Relaxed structures from a DFT study of the aqueous cleavage of the Si-C bond of Si(OH)3-CH2OH (a cluster model of a low-k film, as made or after a plasma) by acid hydrolysis with H3O⁺; 3 further explicit waters

They can include metastable forms and fragments. Learned potentials proposed many of the starting structures.

The reactants' complex (1 C, 15 H, 8 O and 1 Si atoms, charge +1, singlet), relaxed in B3LYP-D4 in a continuum of water:
25
pbc="F F F"
O -0.275 -3.649 -0.127
Si 0.023 -2.035 -0.097
O -0.656 -1.291 -1.411
O 1.652 -1.936 -0.11
C -0.732 -1.24 1.43
O -0.296 0.105 1.726
O -0.994 2.022 0.22
O 2.299 0.478 0.942
O -2.333 0.851 -1.595
O 1.419 2.561 -0.696
H -1.164 -3.958 -0.358
H -0.314 -1.498 -2.296
H 2.047 -1.083 0.2
H -0.524 -1.889 2.3
H -1.828 -1.201 1.324
H 1.549 2.408 -1.646
H 0.685 0.182 1.664
H -1.58 1.613 -0.53
H -0.763 1.236 0.855
H 3.099 0.665 1.455
H 2.141 1.261 0.366
H -1.837 -0.003 -1.57
H -3.239 0.639 -1.318
H 1.737 3.466 -0.537
H -0.114 2.295 -0.19

The products' complex (1 C, 15 H, 8 O and 1 Si atoms, charge +1, singlet), relaxed in B3LYP-D4 in a continuum of water:
25
pbc="F F F"
O 0.025 -2.06 1.38
Si -1.347 -1.34 0.832
O -1.265 -1.3 -0.783
O -2.695 -2.132 1.3
C -0.816 1.955 -1.967
O -0.03 0.751 -2.039
O -1.393 0.141 1.542
O 2.013 0.71 -0.418
O 2.394 -1.771 0.015
O 0.973 1.558 1.753
H 3.156 -1.956 0.586
H -0.78 -0.579 -1.258
H -2.929 -2.973 0.879
H -1.035 2.127 -0.906
H -0.251 2.808 -2.372
H 0.195 0.554 -2.963
H -2.181 0.696 1.433
H 0.13 -2.218 2.331
H 0.811 2.514 1.756
H 1.262 0.739 -1.098
H -1.757 1.828 -2.522
H 1.596 -1.989 0.554
H 2.22 -0.288 -0.246
H 0.082 1.135 1.752
H 1.622 1.091 0.459

An intermediate (1 C, 15 H, 8 O and 1 Si atoms, charge +1, singlet), relaxed in B3LYP-D4 in a continuum of water:
25
pbc="F F F"
O 1.32 -0.425 -2.455
Si 0.649 -1.083 -1.204
O -0.367 -0.35 -0.263
O 1.039 -2.572 -0.902
C -0.959 -1.19 3.197
O -1.371 -1.795 1.969
O -1.243 1.933 -0.375
O 0.11 -3.824 1.05
O 0.794 3.535 -1.143
O 1.041 1.889 -3.314
H 1.173 0.566 -2.804
H -0.739 0.674 -0.324
H 0.666 -3.116 -0.074
H -1.224 -1.876 4.013
H -1.476 -0.229 3.355
H 0.131 -1.02 3.213
H -1.127 -1.204 1.228
H -0.517 2.577 -0.585
H -1.593 2.191 0.493
H 0.808 -4.054 1.684
H -0.461 -3.143 1.507
H 1.573 3.541 -0.562
H 0.593 4.47 -1.314
H 0.22 1.974 -3.826
H 0.959 2.532 -2.566

An intermediate (1 C, 15 H, 8 O and 1 Si atoms, charge +1, singlet), relaxed in B3LYP-D4 in a continuum of water:
25
pbc="F F F"
O -0.767 0.253 -1.247
Si 1.228 -0.481 -1.092
O 2.832 -1.058 -1.089
O 1.418 0.837 -0.054
C 0.429 -2.038 -0.364
O -0.928 -1.916 0.11
O -0.266 1.673 1.681
O 1.194 -0.147 -2.72
O -1.713 2.703 -0.246
O -1.38 -0.486 2.373
H -1.326 -0.368 -0.737
H 3.168 -1.419 -0.256
H 2.339 0.995 0.21
H 0.478 -2.815 -1.146
H 1.076 -2.379 0.463
H -1.342 -2.791 0.155
H -0.74 0.806 2.018
H -0.913 2.156 1.082
H 0.456 1.348 1.032
H -1.018 1.161 -0.964
H 2.028 -0.365 -3.162
H -1.42 3.564 -0.586
H -2.682 2.756 -0.199
H -0.955 -0.904 3.138
H -1.198 -1.082 1.6
